Relaxed structures from a DFT study of an interstitial N2 molecule in amorphous In-Zn oxide (In:Zn = 1:1)

They can include metastable forms and reference structures, such as a clean host or a free molecule. Learned potentials proposed many of the starting structures, and made any amorphous part.

A periodic cell (In36N2O90Zn36), relaxed in r2SCAN:
164
Lattice="12.8171 0 0 0 12.8171 0 0 0 12.8171" pbc="T T T"
O 6.695 0.529 0.058
O 12.804 1.109 0.063
In 1.927 2.135 0.201
N 8.482 5.236 0.173
O 1.273 6.008 0.186
Zn 6.769 7.48 0.173
O 11.243 6.134 0.26
O 12.729 8.919 0.326
O 4.513 10.38 0.535
O 4.016 2.545 0.582
In 8.05 2.11 0.709
O 9.938 3.208 0.813
O 7.399 9.208 0.792
Zn 11.429 10.188 0.852
O 1.049 11.339 0.931
In 5.434 4.409 1.033
In 6.381 11.386 0.991
Zn 12.802 7.116 1.091
In 3.117 11.882 1.218
Zn 9.574 12.276 1.208
O 2.727 7.916 1.344
Zn 2.489 4.926 1.36
O 6.467 6.165 1.491
Zn 1.339 9.434 1.604
O 1.152 3.563 1.663
In 10.165 5.019 1.787
O 11.317 11.922 1.909
In 0.295 0.201 2.133
O 2.33 0.865 2.102
O 6.388 2.774 2.135
In 4.21 8.931 2.211
O 8.163 11.369 2.168
O 4.975 12.486 2.293
In 4.427 1.759 2.464
O 9.293 6.977 2.549
O 10.54 9.422 2.522
O 3.984 4.619 2.605
In 8.433 9.17 2.558
O 8.773 1.4 2.82
O 2.72 10.314 2.787
O 0.226 7.843 2.897
Zn 7.558 6.067 3.075
O 5.852 9.639 3.154
O 8.608 4.419 3.328
O 11.52 5.027 3.389
O 12.302 1.637 3.518
In 0.357 3.68 3.547
In 11.097 7.653 3.613
Zn 7.562 2.772 3.691
Zn 8.205 12.591 3.713
In 11.307 10.951 3.801
Zn 10.397 1.564 3.91
Zn 5.202 11.39 3.933
Zn 1.676 7.453 4.08
O 0.404 11.772 4.085
O 4.107 2.065 4.412
In 4.136 5.567 4.386
O 3.682 7.66 4.412
O 1.85 5.493 4.538
O 6.265 6.411 4.527
Zn 6.086 8.327 4.596
O 8.165 8.933 4.611
Zn 2.043 10.743 4.57
O 10.029 12.407 4.615
In 9.909 4.885 4.933
O 6.809 12.069 4.875
Zn 0.172 0.657 5.169
O 11.26 9.446 5.249
Zn 3.48 0.539 5.289
O 3.797 11.471 5.271
O 10.205 2.858 5.441
O 10.463 6.795 5.37
O 6.996 2.128 5.49
O 1.495 9.022 5.501
O 0.373 3.3 5.595
Zn 7.395 10.44 5.719
Zn 5.164 2.735 5.86
O 1.79 0.629 6.082
O 4.871 4.612 6.203
O 5.742 9.434 6.152
In 9.489 8.437 6.291
O 8.325 4.824 6.376
Zn 6.936 0.326 6.548
In 1.201 4.988 6.5
In 3.283 8.195 6.498
In 6.685 5.989 6.603
In 10.242 12.085 6.7
O 11.841 0.604 6.814
In 8.475 2.823 6.839
In 12.662 9.339 6.829
O 8.905 10.474 6.947
In 11.741 2.749 7.048
Zn 4.703 11.05 7.014
O 4.342 1.494 7.208
O 8.794 0.668 7.284
O 2.3 6.53 7.412
O 4.986 6.98 7.421
O 7.855 7.634 7.409
O 11.044 8.212 7.744
In 2.271 1.655 7.761
O 12.328 4.873 7.804
O 3.541 9.74 7.82
O 6.299 11.798 7.795
Zn 5.976 8.677 7.875
O 2.308 3.809 7.996
O 11.661 10.993 8.022
In 3.973 5.155 8.133
O 10.086 3.032 8.292
O 0.903 8.802 8.527
O 0.308 2.059 8.602
O 7.214 2.465 8.602
Zn 7.872 10.974 8.644
Zn 5.327 1.889 8.785
In 11.786 6.679 8.92
In 12.647 12.739 8.945
O 2.02 12.692 8.983
Zn 10.819 9.622 9.218
In 9.116 1.399 9.327
In 2.162 10.316 9.335
Zn 1.909 7.218 9.353
O 6.825 5.777 9.474
In 8.231 7.391 9.489
O 4.852 3.724 9.562
In 0.717 3.85 9.603
O 8.9 9.556 9.63
O 6.208 8.625 9.731
O 9.977 6.083 9.838
Zn 10.16 4.169 9.91
O 3.532 6.155 10.021
O 8.407 12.366 10.01
O 0.534 5.94 10.126
O 11.057 0.647 10.194
In 6.973 3.831 10.226
Zn 5.349 6.874 10.177
O 3.815 10.979 10.337
Zn 3.409 0.021 10.448
O 5.171 0.899 10.449
O 11.496 8.299 10.525
O 0.398 11.083 10.522
O 8.924 2.919 10.793
O 2.162 8.539 10.911
Zn 6.743 12.669 10.938
O 11.814 3.748 11.014
Zn 3.607 4.253 10.998
O 1.974 3.256 11.191
Zn 0.285 9.128 11.239
Zn 10.025 12.206 11.21
In 4.989 9.692 11.288
O 8.437 7.618 11.643
Zn 10.384 7.142 11.652
In 8.399 9.694 11.707
O 6.686 10.875 11.668
N 8.255 5.176 11.922
Zn 12.709 5.202 11.967
O 5.069 7.732 12.007
Zn 0.807 12.22 12.005
O 2.638 0.234 12.199
Zn 5.258 1.761 12.191
In 11.061 2.131 12.16
O 6.506 3.332 12.239
In 2.988 7.094 12.225
O 10.023 10.752 12.43
O 9.53 0.747 12.633
O 3.873 5.201 12.666

A periodic cell (In36N2O90Zn36), relaxed in HSE06:
164
Lattice="12.8171 0 0 0 12.8171 0 0 0 12.8171" pbc="T T T"
O 6.713 0.547 0.048
O 12.804 1.122 0.076
In 1.927 2.141 0.212
N 8.512 5.265 0.152
O 1.286 6.013 0.199
Zn 6.774 7.486 0.17
O 11.252 6.127 0.261
O 12.716 8.927 0.339
O 4.532 10.437 0.505
O 4.016 2.546 0.592
In 8.052 2.126 0.708
O 9.924 3.226 0.809
O 7.405 9.213 0.796
Zn 11.39 10.169 0.858
O 1.067 11.35 0.92
In 5.438 4.42 1.04
In 6.394 11.426 0.968
Zn 12.807 7.117 1.098
In 3.12 11.911 1.206
Zn 9.591 12.284 1.211
O 2.744 7.95 1.326
Zn 2.5 4.925 1.374
O 6.491 6.155 1.471
Zn 1.351 9.451 1.575
O 1.171 3.557 1.691
In 10.167 5.027 1.794
O 11.329 11.909 1.916
In 0.301 0.186 2.13
O 2.324 0.864 2.097
O 6.395 2.778 2.121
In 4.229 8.997 2.116
O 8.154 11.381 2.15
O 4.983 12.495 2.276
In 4.445 1.757 2.455
O 9.315 6.972 2.542
O 10.509 9.438 2.538
O 4.004 4.661 2.615
In 8.408 9.187 2.569
O 8.778 1.4 2.822
O 2.737 10.33 2.761
O 0.203 7.811 2.919
Zn 7.559 6.08 3.072
O 5.83 9.626 3.149
O 8.605 4.429 3.33
O 11.502 4.962 3.39
O 12.301 1.607 3.517
In 0.323 3.635 3.542
In 11.075 7.677 3.617
Zn 7.567 2.775 3.685
Zn 8.218 12.586 3.708
In 11.31 10.947 3.806
Zn 10.394 1.56 3.929
Zn 5.214 11.399 3.922
Zn 1.664 7.459 4.116
O 0.407 11.75 4.08
O 4.152 2.04 4.395
In 4.117 5.571 4.409
O 6.257 6.414 4.52
O 3.698 7.658 4.501
O 1.87 5.515 4.583
Zn 5.94 8.316 4.6
O 8.171 8.918 4.601
Zn 2.064 10.724 4.556
O 10.041 12.393 4.623
In 9.9 4.881 4.928
O 6.828 12.052 4.869
Zn 0.169 0.619 5.174
O 11.263 9.441 5.245
Zn 3.481 0.55 5.303
O 10.442 6.791 5.349
O 3.806 11.482 5.258
O 10.198 2.863 5.449
O 7.008 2.128 5.494
O 1.487 9.027 5.515
O 0.352 3.318 5.587
Zn 7.404 10.408 5.699
Zn 5.169 2.732 5.859
O 1.79 0.678 6.071
O 4.863 4.609 6.203
O 5.761 9.43 6.167
In 9.481 8.425 6.286
O 8.309 4.816 6.364
Zn 6.961 0.309 6.539
In 1.203 4.973 6.511
In 3.239 8.177 6.549
In 6.683 5.993 6.568
In 10.242 12.082 6.704
O 11.837 0.597 6.816
In 8.472 2.827 6.842
In 12.651 9.337 6.828
O 8.917 10.468 6.939
In 11.741 2.742 7.041
Zn 4.713 11.027 6.995
O 4.325 1.514 7.219
O 8.809 0.667 7.288
O 2.298 6.508 7.438
O 4.996 6.947 7.434
O 7.866 7.61 7.42
O 11.052 8.192 7.726
In 2.263 1.656 7.764
O 12.329 4.874 7.798
O 3.548 9.73 7.829
O 6.301 11.795 7.789
Zn 5.974 8.639 7.877
O 2.302 3.804 8.008
O 11.664 10.988 8.009
In 3.973 5.143 8.138
O 10.088 3.03 8.279
O 0.921 8.804 8.497
O 0.302 2.061 8.594
O 7.215 2.471 8.597
Zn 7.885 10.987 8.634
Zn 5.326 1.897 8.79
In 11.769 6.66 8.91
In 12.644 12.733 8.939
O 2.004 12.703 8.978
Zn 10.81 9.599 9.198
In 9.129 1.407 9.319
In 2.158 10.291 9.341
Zn 1.889 7.193 9.371
O 6.835 5.782 9.546
In 8.225 7.385 9.499
O 4.854 3.732 9.567
In 0.708 3.834 9.61
O 8.896 9.556 9.633
O 6.203 8.624 9.738
O 9.974 6.077 9.832
Zn 10.167 4.157 9.91
O 3.535 6.147 10.025
O 8.405 12.388 10.002
O 0.507 5.916 10.118
O 11.06 0.634 10.174
In 6.97 3.826 10.224
Zn 5.344 6.874 10.197
Zn 3.404 0.006 10.445
O 3.782 10.955 10.36
O 5.159 0.9 10.453
O 11.502 8.286 10.508
O 0.412 11.081 10.519
O 8.909 2.919 10.77
O 2.137 8.508 10.912
Zn 6.743 12.682 10.929
O 11.813 3.733 11.027
Zn 3.593 4.266 11.002
O 1.956 3.273 11.21
Zn 0.273 9.129 11.247
Zn 10.005 12.232 11.213
In 5.016 9.706 11.268
Zn 10.392 7.133 11.643
O 8.451 7.634 11.641
In 8.404 9.696 11.707
O 6.702 10.882 11.664
N 8.265 5.168 11.917
Zn 12.72 5.207 11.97
O 5.057 7.768 12.02
Zn 0.817 12.23 12
O 2.638 0.255 12.197
Zn 5.268 1.778 12.192
In 11.069 2.144 12.19
O 6.512 3.345 12.24
In 2.991 7.093 12.23
O 10.01 10.762 12.422
O 9.545 0.769 12.645
O 3.885 5.21 12.673
